Relaxed structures from a DFT study of Cu on Hf's site in free-standing monolayer 1T-HfS2

They can include metastable forms and reference structures, such as a clean host or a free molecule. Learned potentials proposed many of the starting structures, and made any amorphous part.

A slab (CuHf35S72, charge +2, net moment 1 μB), relaxed in HSE06:
108
Lattice="21.8967 0 0 -10.9484 18.9631 0 0 0 19" pbc="T T F"
S 10.682 15.975 7.885
S 3.611 4.198 8.027
S 1.813 7.384 8.027
S 5.471 7.377 8.036
S 9.647 14.164 7.967
S 5.405 1.028 8.054
S 9.111 1.042 8.082
S 12.798 1.038 8.143
S -0.04 4.214 8.054
S 7.286 4.216 8.056
S 10.95 4.221 8.095
S 14.601 4.203 8.133
S 18.23 4.195 8.115
S -1.862 7.384 8.062
S 9.121 7.412 8.093
S 12.772 7.381 8.113
S 16.407 7.374 8.116
S -3.671 10.54 8.114
S -0.023 10.559 8.069
S 3.645 10.571 8.084
S -5.482 13.665 8.138
S -1.836 13.705 8.107
S 1.819 13.735 8.116
S -7.37 16.817 8.099
S -3.666 16.848 8.083
S 0.009 16.856 8.132
S 16.469 1.028 8.188
S 14.61 10.533 8.158
S 10.951 10.589 8.158
S 7.279 10.655 8.184
S 12.875 13.597 8.18
S 3.683 16.854 8.202
S 1.549 0.938 8.267
S 20.251 0.958 8.349
S 5.541 13.69 8.25
S 7.335 16.84 8.319
Hf -0.018 6.349 9.444
Hf 7.27 0.005 9.5
Hf 10.925 0.012 9.546
Hf 5.455 3.149 9.476
Hf 1.807 3.208 9.482
Hf 9.107 3.159 9.494
Hf 12.755 3.166 9.55
Hf 3.628 6.308 9.457
Hf 7.299 6.307 9.502
Hf 10.935 6.32 9.533
Hf 18.228 6.335 9.525
Hf 5.429 9.408 9.475
Hf -1.832 9.485 9.509
Hf 1.798 9.485 9.468
Hf 9.121 9.485 9.547
Hf -0.038 12.647 9.531
Hf 3.547 12.66 9.534
Hf -5.459 15.8 9.501
Hf -1.832 15.813 9.547
Hf -7.338 18.952 9.515
Hf 14.582 0.015 9.62
Cu -0.017 0.071 9.644
Hf -1.851 3.232 9.553
Hf 16.408 3.167 9.595
Hf 14.59 6.307 9.559
Hf 12.792 9.444 9.556
Hf -5.464 9.465 9.571
Hf -7.235 12.596 9.642
Hf -3.641 12.639 9.556
Hf 12.819 15.698 9.574
Hf 1.803 15.827 9.608
Hf 18.234 0.029 9.671
Hf 11.076 12.61 9.662
Hf 5.448 15.826 9.668
Hf 7.057 12.516 9.836
Hf 9.103 15.843 9.869
S -9.344 17.953 10.782
S 3.618 2.111 10.904
S 7.259 2.11 10.917
S 1.8 5.284 10.915
S 5.438 5.263 10.895
S 9.094 5.266 10.94
S 0.005 8.421 10.915
S 3.621 8.405 10.908
S 7.267 8.423 10.933
S -5.532 17.913 10.937
S 10.911 2.12 10.961
S 14.58 2.127 11.016
S 18.255 2.158 11.033
S -1.797 5.305 10.964
S 12.748 5.274 10.977
S 16.428 5.285 10.99
S -3.622 8.41 10.975
S 10.926 8.433 10.976
S 14.594 8.415 10.999
S -5.412 11.555 11.037
S -1.811 11.576 10.973
S 1.801 11.565 10.956
S 9.132 11.655 10.958
S -0.032 14.744 10.989
S 3.61 14.724 11.036
S -7.296 14.767 11.011
S -3.674 14.766 10.969
S -1.871 17.928 10.957
S 1.797 17.929 11.02
S 9.358 18.064 10.96
S 0.005 2.326 11.075
S 5.333 11.492 11.094
S 12.821 11.549 11.062
S 7.304 14.695 11.115
S 11.018 14.719 11.105
S 5.479 17.928 11.099

A slab (CuHf35S72, charge +1, net moment 2 μB), relaxed in HSE06:
108
Lattice="21.8967 0 0 -10.9484 18.9631 0 0 0 19" pbc="T T F"
S 10.953 16.611 7.652
S 9.097 13.638 7.919
S 12.789 13.591 7.9
S -7.226 16.881 7.853
S 5.541 1.127 7.995
S 9.142 1.082 8.033
S 12.761 1.081 8.046
S 1.965 1.304 7.999
S 10.948 10.507 8.026
S 14.615 10.488 8.029
S -5.45 13.661 7.959
S -1.814 13.676 8.006
S 1.819 13.675 8.019
S 5.462 13.663 8.001
S -3.614 16.878 7.969
S -0.002 16.871 8.011
S 3.614 16.879 8.012
S 7.207 16.921 7.954
S 16.388 1.109 8.057
S 7.302 4.238 8.091
S 10.959 4.226 8.082
S 14.625 4.213 8.12
S 1.805 7.33 8.148
S 16.453 7.333 8.111
S 5.471 7.37 8.115
S 9.125 7.371 8.083
S 12.786 7.359 8.079
S -3.632 10.491 8.053
S 0.002 10.495 8.074
S 3.645 10.503 8.07
S 7.294 10.525 8.06
S 3.602 4.224 8.192
S -1.8 7.318 8.151
S -0.077 4.11 8.333
S 18.384 4.119 8.29
Cu -10.288 18.569 8.559
S 20.407 0.595 8.878
Hf -9.118 15.81 9.188
Hf 9.139 15.781 9.184
Hf 3.656 0.025 9.332
Hf -5.467 15.807 9.345
Hf 7.286 0.009 9.442
Hf -7.291 12.649 9.4
Hf -3.649 12.635 9.436
Hf 10.969 12.647 9.399
Hf -1.831 15.798 9.423
Hf 1.804 15.788 9.432
Hf 5.443 15.759 9.385
Hf 10.907 0.005 9.472
Hf 14.491 0.008 9.479
Hf 5.476 3.171 9.525
Hf 9.123 3.17 9.505
Hf 12.77 3.179 9.528
Hf 7.31 6.329 9.54
Hf 10.949 6.331 9.519
Hf 14.597 6.325 9.536
Hf -5.466 9.477 9.501
Hf -1.826 9.468 9.53
Hf 1.83 9.475 9.531
Hf 5.481 9.477 9.524
Hf 9.132 9.491 9.492
Hf 12.782 9.485 9.479
Hf -0.009 12.629 9.462
Hf 3.636 12.626 9.464
Hf 7.303 12.64 9.465
Hf 7.039 18.921 9.51
Hf 16.438 3.186 9.595
Hf 0.019 6.321 9.63
Hf 3.666 6.308 9.579
Hf 18.256 6.296 9.569
Hf 1.806 3.15 9.791
Hf -1.723 3.178 10.012
S -9.204 17.924 10.536
S 9.276 18.223 10.509
S -7.338 14.792 10.742
S 10.933 14.85 10.706
S -3.674 14.764 10.835
S 7.371 14.833 10.778
S -5.487 17.889 10.809
S 7.32 2.082 10.925
S 10.942 2.091 10.932
S 10.959 8.454 10.931
S 14.594 8.452 10.94
S -5.481 11.616 10.878
S -1.834 11.612 10.909
S 1.823 11.612 10.921
S 5.485 11.63 10.912
S 9.15 11.639 10.879
S 12.772 11.637 10.861
S -0.012 14.753 10.876
S 3.649 14.754 10.867
S 5.407 17.832 10.935
S -1.832 17.893 10.883
S 1.804 17.886 10.905
S 3.74 2.003 10.969
S 14.562 2.073 10.955
S 5.51 5.265 10.989
S 9.14 5.268 10.957
S 12.77 5.273 10.964
S 16.406 5.28 11.008
S -3.654 8.445 10.967
S 0.002 8.464 10.996
S 3.664 8.467 10.977
S 7.32 8.454 10.953
S 18.149 2.01 11.051
S 1.868 5.351 11.084
S -1.833 5.378 11.163
S 0.106 2.339 11.348

A slab (CuHf35S72, charge +1), relaxed in HSE06:
108
Lattice="21.8967 0 0 -10.9484 18.9631 0 0 0 19" pbc="T T F"
S 10.682 15.976 7.748
S 9.647 14.162 7.826
S 9.104 1.045 8.022
S 5.404 1.052 8.004
S 7.263 4.203 8.017
S 10.947 4.206 8.03
S 5.45 7.355 7.99
S 9.111 7.39 8.008
S 12.779 7.361 8.024
S -3.65 10.526 8.045
S -0.022 10.541 8.032
S 14.62 10.521 8.046
S 3.624 10.553 8.018
S 10.951 10.573 8.031
S 12.879 13.599 8.041
S -5.466 13.669 8.03
S -1.83 13.705 8.027
S 1.809 13.732 8.032
S -7.358 16.828 7.989
S -3.66 16.863 8.001
S 12.796 1.041 8.075
S 16.463 1.049 8.117
S 3.535 4.159 8.105
S 14.622 4.192 8.08
S -1.82 7.356 8.082
S 1.776 7.356 8.051
S 16.431 7.355 8.063
S 7.267 10.64 8.075
S 5.525 13.687 8.137
S 0.004 16.864 8.05
S 3.671 16.865 8.106
S 1.578 1.032 8.207
S -0.029 4.183 8.222
S 18.314 4.161 8.177
S 7.326 16.842 8.192
S 20.222 1.045 8.262
Hf 3.564 0.001 9.417
Hf 7.252 0.012 9.448
Hf 9.096 3.154 9.441
Hf 3.604 6.274 9.449
Hf 7.287 6.301 9.442
Hf 10.936 6.312 9.448
Hf 5.417 9.396 9.4
Hf 12.796 9.44 9.439
Hf 1.798 9.472 9.448
Hf 9.117 9.481 9.432
Hf 3.545 12.66 9.443
Hf 12.817 15.706 9.44
Hf -5.462 15.813 9.406
Hf 10.927 0.015 9.478
Hf 18.284 0.038 9.544
Hf 5.416 3.153 9.457
Hf 12.768 3.159 9.486
Hf 14.603 6.301 9.488
Hf 18.255 6.297 9.509
Hf -5.452 9.45 9.485
Hf -1.834 9.472 9.486
Hf -7.232 12.593 9.506
Hf -3.643 12.639 9.467
Hf -0.039 12.642 9.463
Hf 11.076 12.61 9.516
Hf -1.834 15.817 9.466
Hf 1.804 15.831 9.52
Hf 14.603 0.021 9.553
Cu -0.022 0.151 9.571
Hf 16.449 3.169 9.552
Hf -0.018 6.328 9.56
Hf 5.448 15.837 9.556
Hf 1.724 3.148 9.745
Hf 7.055 12.517 9.708
Hf 9.102 15.852 9.733
Hf -1.758 3.161 9.786
S -9.366 17.938 10.66
S 7.28 8.437 10.85
S 9.137 11.661 10.827
S -5.543 17.896 10.849
S 9.359 18.048 10.844
S 3.672 2.034 10.944
S 7.271 2.101 10.874
S 10.915 2.117 10.898
S 5.463 5.268 10.876
S 9.103 5.272 10.874
S 12.745 5.278 10.903
S -3.65 8.441 10.932
S 3.646 8.437 10.873
S 10.928 8.444 10.869
S 14.582 8.427 10.908
S 0.004 8.478 10.936
S -5.43 11.571 10.933
S -1.821 11.601 10.911
S 1.808 11.592 10.895
S 12.816 11.556 10.928
S 3.617 14.729 10.937
S -7.311 14.763 10.886
S -3.681 14.767 10.878
S -0.03 14.752 10.907
S -1.869 17.921 10.886
S 1.798 17.922 10.941
S 14.574 2.118 10.957
S 16.404 5.285 10.956
S -1.852 5.373 11.04
S 1.853 5.364 11.004
S 5.348 11.511 10.996
S 7.313 14.695 10.987
S 11.013 14.711 10.964
S 5.489 17.912 10.992
S 18.204 2.078 11.05
S 0.006 2.321 11.252

A slab (CuHf35S72, net moment 1 μB), relaxed in HSE06:
108
Lattice="21.8967 0 0 -10.9484 18.9631 0 0 0 19" pbc="T T F"
S 19.874 1.168 7.657
S 16.31 1.081 7.874
S 0.084 4.209 7.946
S 18.168 4.298 7.874
S 7.345 16.786 7.946
S 12.73 1.056 8.023
S 14.528 4.255 7.972
S -1.821 7.389 8.004
S 1.845 7.363 8.038
S 16.399 7.41 8.023
S 0.007 10.536 8.049
S 1.827 13.689 8.049
S 5.494 13.684 8.038
S 3.639 16.846 8.004
S 9.088 1.045 8.103
S 3.645 4.153 8.094
S 7.262 4.194 8.11
S 10.903 4.226 8.058
S 5.464 7.361 8.076
S 9.102 7.387 8.083
S 12.74 7.408 8.058
S 3.659 10.53 8.054
S -3.653 10.556 8.072
S 7.306 10.55 8.077
S 10.948 10.577 8.11
S 14.587 10.57 8.103
S -1.832 13.7 8.099
S 9.175 13.73 8.094
S -0.02 16.849 8.072
S 5.389 0.986 8.231
S -5.476 13.731 8.165
S 12.789 13.804 8.231
S -3.681 16.84 8.165
S 1.743 0.86 8.289
S -7.306 16.86 8.319
S 11.075 17.023 8.289
Hf 18.289 0.072 9.138
Hf 20.031 3.088 9.139
Hf 16.404 3.172 9.321
Hf 14.615 0.004 9.422
Hf 12.76 3.162 9.446
Hf -0.015 6.275 9.429
Hf 14.59 6.332 9.446
Hf 18.253 6.304 9.422
Hf 5.507 15.839 9.428
Cu -0.002 0.001 9.499
Hf 10.948 0 9.498
Hf 1.771 3.068 9.499
Hf 9.106 3.159 9.524
Hf 3.627 6.282 9.499
Hf 7.28 6.314 9.517
Hf 10.936 6.328 9.498
Hf -5.474 9.482 9.498
Hf -1.818 9.466 9.472
Hf 1.828 9.462 9.479
Hf 5.474 9.482 9.499
Hf 9.12 9.501 9.517
Hf 12.766 9.497 9.523
Hf -3.642 12.632 9.549
Hf 0.012 12.635 9.497
Hf 3.668 12.649 9.479
Hf 7.321 12.681 9.499
Hf -1.812 15.801 9.549
Hf 1.841 15.805 9.472
Hf 9.177 15.895 9.5
Hf 5.441 3.125 9.569
Hf -7.304 12.659 9.575
Hf 10.963 12.688 9.569
Hf -3.667 18.959 9.575
Hf -5.456 15.792 9.675
Hf -9.083 15.875 9.86
Hf -7.341 18.891 9.86
S -0.128 1.942 10.711
S 18.254 2.103 10.679
S 9.203 18.103 10.711
S 14.628 2.124 10.831
S -1.842 5.161 10.767
S 16.423 5.233 10.831
S 5.559 17.978 10.767
S 10.968 2.114 10.924
S 1.773 5.234 10.905
S 9.121 5.275 10.946
S 12.78 5.264 10.897
S -3.639 8.393 10.893
S 0 8.387 10.887
S 3.642 8.413 10.921
S 7.289 8.434 10.943
S 10.941 8.427 10.946
S 14.602 8.408 10.923
S -1.792 11.555 10.937
S 1.846 11.577 10.914
S 5.483 11.602 10.921
S 0.045 14.738 10.937
S 3.685 14.77 10.887
S 7.302 14.811 10.905
S 1.86 17.918 10.893
S 7.31 2.118 10.993
S 5.454 5.279 10.96
S -5.45 11.553 10.973
S 9.103 11.6 10.96
S 12.77 11.574 10.993
S -3.579 14.708 11.024
S -1.782 17.907 10.973
S 3.603 2.177 11.052
S -7.219 14.665 11.123
S 10.864 14.754 11.052
S -5.361 17.882 11.123
S -8.924 17.794 11.343

A slab (CuHf35S72, net moment 1 μB), relaxed in HSE06:
108
Lattice="21.8967 0 0 -10.9484 18.9631 0 0 0 19" pbc="T T F"
S 9.665 14.159 7.926
S 10.69 15.982 7.876
S 5.44 1.029 8.005
S 9.124 1.035 8.045
S 3.605 4.2 8.033
S 7.295 4.21 8.007
S 10.962 4.213 8.041
S 1.802 7.379 8.032
S 5.48 7.378 7.991
S 9.133 7.406 8.03
S 3.644 10.569 8.049
S -7.349 16.783 8.04
S 12.802 1.032 8.101
S 16.456 1.027 8.13
S 1.691 1.069 8.087
S -0.021 4.213 8.103
S 14.619 4.199 8.077
S 18.277 4.195 8.116
S -1.818 7.379 8.069
S 12.79 7.377 8.052
S 16.435 7.374 8.076
S -3.64 10.539 8.086
S 14.633 10.529 8.1
S -0.01 10.556 8.062
S 10.969 10.587 8.091
S 7.291 10.655 8.118
S 12.894 13.606 8.13
S -5.451 13.67 8.098
S -1.818 13.705 8.087
S 1.822 13.734 8.088
S -3.647 16.842 8.053
S 0.016 16.852 8.101
S 20.146 1.056 8.173
S 5.538 13.693 8.198
S 3.684 16.848 8.16
S 7.343 16.805 8.254
Hf 5.426 3.14 9.42
Hf 9.107 3.15 9.445
Hf 3.615 6.267 9.435
Hf 7.298 6.3 9.443
Hf 5.435 9.398 9.423
Hf -7.436 18.957 9.401
Hf 7.244 0.009 9.471
Hf 10.938 0.015 9.513
Hf 12.783 3.156 9.495
Hf 16.468 3.156 9.524
Hf -3.621 6.286 9.504
Hf -0.003 6.306 9.518
Hf 10.951 6.313 9.467
Hf 14.623 6.299 9.497
Hf -5.438 9.45 9.523
Hf 12.812 9.446 9.489
Hf -1.819 9.465 9.507
Hf 1.813 9.466 9.46
Hf 9.134 9.488 9.473
Hf -3.634 12.64 9.53
Hf -0.026 12.641 9.518
Hf 3.563 12.664 9.496
Hf -5.459 15.822 9.485
Hf -1.825 15.821 9.528
Hf 14.633 0.021 9.582
Hf 18.351 0.032 9.552
Cu -0.005 0.273 9.627
Hf -1.75 3.112 9.621
Hf 1.748 3.102 9.565
Hf -7.223 12.606 9.574
Hf 11.095 12.626 9.594
Hf -9.073 15.741 9.568
Hf 1.819 15.836 9.58
Hf 5.467 15.848 9.635
Hf 7.074 12.528 9.767
Hf 9.11 15.877 9.859
S -9.302 17.912 10.731
S 3.661 2.063 10.891
S 7.275 2.118 10.876
S 10.927 2.129 10.917
S 1.86 5.322 10.931
S 5.473 5.26 10.86
S 9.112 5.271 10.882
S 12.761 5.277 10.916
S 16.425 5.274 10.949
S 0.022 8.448 10.931
S 3.66 8.425 10.88
S 7.29 8.426 10.873
S 10.94 8.434 10.907
S 14.601 8.412 10.943
S 1.823 11.574 10.934
S 9.146 11.648 10.89
S -3.66 14.764 10.946
S -5.532 17.923 10.875
S -1.856 17.933 10.926
S 14.594 2.135 10.965
S 18.242 2.112 11.009
S -1.824 5.329 10.974
S -3.628 8.423 10.95
S 5.363 11.502 11.04
S 12.837 11.543 10.997
S -5.41 11.556 10.99
S -1.802 11.583 10.957
S -7.272 14.747 10.973
S -0.017 14.748 10.966
S 3.621 14.723 11
S 1.807 17.933 10.982
S 5.492 17.934 11.029
S 9.295 18.028 10.951
S 0.026 2.323 11.124
S 7.299 14.684 11.075
S 11.021 14.695 11.069

A slab (CuHf35S72, net moment 1 μB), relaxed in HSE06:
108
Lattice="21.8967 0 0 -10.9484 18.9631 0 0 0 19" pbc="T T F"
S 12.765 1.047 8.045
S 20.083 1.046 7.953
S 16.402 1.059 7.986
S 0.031 4.214 8.02
S 10.933 4.215 8.049
S 14.579 4.224 8.021
S 18.232 4.228 7.986
S -1.821 7.376 8.048
S 12.764 7.387 8.049
S 16.424 7.384 8.045
S 7.314 16.828 8.021
S 3.65 16.851 8.049
S 5.418 1.021 8.118
S 9.105 1.044 8.071
S 3.636 4.178 8.064
S 7.282 4.204 8.069
S 1.829 7.367 8.06
S 5.463 7.368 8.064
S 9.114 7.38 8.059
S -3.648 10.544 8.072
S 0.003 10.535 8.067
S 3.65 10.534 8.066
S 7.299 10.548 8.065
S 10.948 10.555 8.07
S 14.596 10.556 8.072
S -5.476 13.712 8.104
S -1.828 13.697 8.084
S 1.826 13.693 8.067
S 5.483 13.695 8.061
S 9.147 13.725 8.066
S 12.773 13.76 8.12
S -3.665 16.849 8.104
S -0.007 16.85 8.072
S 1.696 0.933 8.201
S -7.306 16.859 8.16
S 10.988 17.026 8.202
Hf 18.269 0.027 9.363
Hf 20.06 3.126 9.362
Hf 16.418 3.163 9.431
Cu 0 -0.001 9.494
Hf 7.288 0 9.519
Hf 10.947 0 9.494
Hf 14.607 0 9.47
Hf 1.803 3.122 9.493
Hf 5.458 3.145 9.511
Hf 9.116 3.16 9.492
Hf 12.769 3.161 9.466
Hf -3.645 6.313 9.469
Hf -0.004 6.3 9.478
Hf 3.639 6.304 9.495
Hf 7.291 6.317 9.491
Hf 10.943 6.324 9.483
Hf 14.595 6.324 9.466
Hf -5.475 9.482 9.494
Hf -1.821 9.475 9.495
Hf 1.825 9.473 9.497
Hf 5.474 9.481 9.495
Hf 9.123 9.489 9.492
Hf 12.769 9.488 9.493
Hf -3.648 12.639 9.522
Hf 0.004 12.639 9.505
Hf 3.657 12.645 9.498
Hf -7.305 12.652 9.52
Hf 7.309 12.659 9.496
Hf 10.953 12.663 9.513
Hf -1.822 15.802 9.522
Hf 1.831 15.802 9.496
Hf 5.489 15.816 9.479
Hf 9.145 15.841 9.496
Hf -9.112 15.84 9.639
Hf -5.471 15.801 9.561
Hf -7.325 18.934 9.637
S -0.039 1.933 10.788
S 18.252 2.104 10.836
S 9.253 18.03 10.79
S 7.299 2.111 10.94
S 10.955 2.112 10.916
S 14.612 2.113 10.885
S -1.825 5.206 10.873
S 1.8 5.238 10.924
S 5.466 5.268 10.929
S 9.122 5.269 10.921
S 12.776 5.266 10.904
S 16.424 5.252 10.885
S -3.649 8.407 10.916
S -0.001 8.409 10.92
S 3.649 8.415 10.925
S 7.298 8.428 10.924
S 10.946 8.428 10.922
S 14.596 8.419 10.916
S -5.475 11.578 10.943
S -1.816 11.576 10.939
S 1.833 11.583 10.931
S 5.485 11.595 10.926
S 9.119 11.595 10.931
S 12.769 11.586 10.941
S 0.015 14.747 10.939
S 3.665 14.759 10.921
S 7.312 14.784 10.926
S -1.817 17.915 10.942
S 1.842 17.919 10.916
S 5.527 17.941 10.875
S 3.633 2.137 10.972
S -7.282 14.731 11.007
S -3.63 14.737 10.968
S 10.914 14.748 10.973
S -9.13 17.914 11.047
S -5.45 17.904 11.006

A slab (CuHf35S72, charge -1), relaxed in HSE06:
108
Lattice="21.8967 0 0 -10.9484 18.9631 0 0 0 19" pbc="T T F"
S 19.877 1.166 7.652
S 16.307 1.073 7.876
S 0.083 4.213 7.95
S 18.172 4.303 7.876
S 7.341 16.785 7.95
S 12.73 1.046 8.027
S 10.904 4.22 8.042
S 14.532 4.251 7.961
S -1.817 7.395 8.02
S 1.839 7.368 8.049
S 12.745 7.409 8.04
S 16.408 7.416 8.025
S 5.487 13.687 8.049
S 3.635 16.84 8.022
S 9.089 1.035 8.107
S 3.643 4.152 8.09
S 7.262 4.189 8.096
S 5.459 7.363 8.068
S 9.101 7.387 8.061
S 0.006 10.541 8.079
S 3.651 10.534 8.067
S -3.645 10.561 8.096
S 7.3 10.554 8.067
S 10.951 10.579 8.093
S 14.597 10.574 8.103
S -1.828 13.698 8.136
S 1.823 13.688 8.08
S 9.173 13.733 8.088
S -0.02 16.84 8.098
S 5.391 0.977 8.233
S -5.464 13.73 8.186
S 12.797 13.806 8.229
S -3.674 16.831 8.188
S 1.749 0.858 8.287
S -7.299 16.857 8.333
S 11.08 17.021 8.286
Hf 18.294 0.073 9.135
Hf 20.031 3.084 9.134
Hf 16.405 3.17 9.318
Hf 14.616 0.003 9.432
Hf 12.76 3.161 9.434
Hf -0.016 6.273 9.444
Hf 14.591 6.332 9.432
Hf 18.253 6.304 9.43
Hf 5.509 15.84 9.445
Cu 0.002 -0.001 9.5
Hf 10.948 0 9.51
Hf 1.767 3.062 9.498
Hf 9.106 3.158 9.512
Hf 3.625 6.279 9.496
Hf 7.279 6.314 9.498
Hf 10.936 6.328 9.474
Hf -5.474 9.482 9.507
Hf -1.818 9.465 9.499
Hf 1.829 9.461 9.5
Hf 5.474 9.482 9.495
Hf 9.12 9.503 9.496
Hf 12.766 9.498 9.508
Hf 0.013 12.635 9.535
Hf 3.67 12.649 9.5
Hf 7.324 12.684 9.495
Hf 1.843 15.805 9.501
Hf 9.181 15.901 9.497
Hf 5.44 3.123 9.557
Hf -3.643 12.632 9.583
Hf -7.305 12.66 9.579
Hf 10.964 12.691 9.553
Hf -1.812 15.801 9.584
Hf -3.668 18.959 9.583
Hf -5.458 15.793 9.695
Hf -9.084 15.881 9.866
Hf -7.346 18.891 9.868
S -0.129 1.941 10.711
S 18.251 2.105 10.673
S 9.203 18.104 10.711
S 14.624 2.132 10.828
S -1.844 5.155 10.772
S 16.415 5.233 10.827
S 5.562 17.983 10.774
S 10.967 2.125 10.919
S 1.777 5.231 10.907
S 5.46 5.279 10.948
S 9.122 5.279 10.927
S 12.775 5.267 10.879
S -3.646 8.389 10.907
S 0.001 8.382 10.907
S 3.65 8.409 10.925
S 7.295 8.431 10.927
S 10.938 8.425 10.925
S 14.592 8.404 10.916
S 1.852 11.573 10.94
S 5.492 11.598 10.925
S 9.107 11.596 10.946
S 3.69 14.77 10.908
S 7.308 14.808 10.907
S 1.861 17.926 10.91
S 7.309 2.127 10.988
S -5.461 11.548 10.988
S -1.795 11.552 10.971
S 12.761 11.569 10.984
S 0.047 14.741 10.972
S 10.863 14.75 11.048
S -1.783 17.918 10.991
S 3.605 2.18 11.05
S -7.228 14.661 11.132
S -3.585 14.711 11.055
S -5.363 17.891 11.135
S -8.932 17.798 11.348

A slab (CuHf35S72, charge -1), relaxed in HSE06:
108
Lattice="21.8967 0 0 -10.9484 18.9631 0 0 0 19" pbc="T T F"
S 11.008 16.673 7.672
S 9.096 13.648 7.879
S 12.803 13.633 7.908
S -7.225 16.88 7.911
S 7.186 16.944 7.945
S 5.532 1.099 8.026
S 9.141 1.073 8.042
S 1.997 1.268 7.968
S 12.782 7.358 8.046
S -3.622 10.498 8.041
S 7.289 10.538 8.032
S 10.945 10.517 7.985
S 14.622 10.489 7.998
S -5.435 13.683 7.97
S -1.808 13.682 8.021
S 1.819 13.68 8.031
S 5.452 13.678 7.998
S -3.619 16.869 8.003
S -0.003 16.866 8.03
S 3.611 16.884 8.029
S 12.762 1.076 8.056
S 16.382 1.118 8.073
S 7.301 4.232 8.072
S 10.955 4.22 8.069
S 14.619 4.206 8.114
S -1.797 7.313 8.141
S 1.794 7.332 8.135
S 16.457 7.324 8.088
S 5.469 7.379 8.089
S 9.121 7.373 8.052
S 0.005 10.501 8.075
S 3.638 10.513 8.063
S 3.619 4.231 8.156
S -0.113 4.097 8.314
S 18.37 4.102 8.289
S 20.368 0.613 8.859
Cu -10.185 18.54 8.868
Hf 9.191 15.836 9.096
Hf -9.141 15.887 9.281
Hf 3.565 0.016 9.404
Hf 12.783 9.498 9.434
Hf -3.657 12.64 9.442
Hf -7.3 12.677 9.375
Hf 7.314 12.666 9.443
Hf 10.981 12.677 9.35
Hf -5.492 15.823 9.408
Hf 5.468 15.771 9.403
Hf 7.249 0.003 9.465
Hf 10.891 0.002 9.482
Hf 14.492 0.005 9.496
Hf 5.455 3.15 9.501
Hf 9.108 3.163 9.495
Hf 12.762 3.179 9.524
Hf 7.295 6.325 9.508
Hf 10.939 6.336 9.488
Hf 14.596 6.331 9.507
Hf -5.468 9.485 9.469
Hf -1.825 9.457 9.521
Hf 1.831 9.463 9.529
Hf 5.478 9.476 9.5
Hf 9.128 9.506 9.452
Hf -0.013 12.626 9.475
Hf 3.643 12.63 9.471
Hf -1.842 15.8 9.452
Hf 1.806 15.787 9.451
Hf 7.055 18.951 9.53
Hf 16.435 3.19 9.606
Hf 0.025 6.286 9.631
Hf 3.65 6.284 9.558
Hf 18.264 6.286 9.554
Hf 1.785 3.075 9.7
Hf -1.72 3.132 10.025
S 9.277 18.223 10.491
S 7.397 14.844 10.748
S 10.884 14.842 10.7
S 9.156 11.642 10.842
S 12.76 11.632 10.827
S -7.318 14.742 10.781
S -9.046 17.811 10.799
S 7.315 2.097 10.926
S 10.935 2.1 10.932
S 9.136 5.278 10.932
S 12.762 5.286 10.942
S -3.663 8.44 10.946
S 7.325 8.458 10.921
S 10.957 8.461 10.891
S 14.585 8.457 10.907
S -5.485 11.597 10.861
S -1.834 11.597 10.91
S 1.827 11.603 10.922
S 5.501 11.631 10.894
S -3.659 14.742 10.864
S -0.005 14.745 10.893
S 3.654 14.751 10.876
S -5.458 17.885 10.859
S -1.823 17.893 10.903
S 1.803 17.887 10.92
S 3.722 2.038 10.978
S 14.546 2.08 10.963
S 1.875 5.322 11.041
S 5.511 5.268 10.965
S 16.393 5.296 10.999
S 0.001 8.451 10.987
S 3.674 8.466 10.958
S 5.409 17.834 10.951
S 18.117 2.029 11.096
S -1.846 5.37 11.149
S 0.115 2.327 11.328
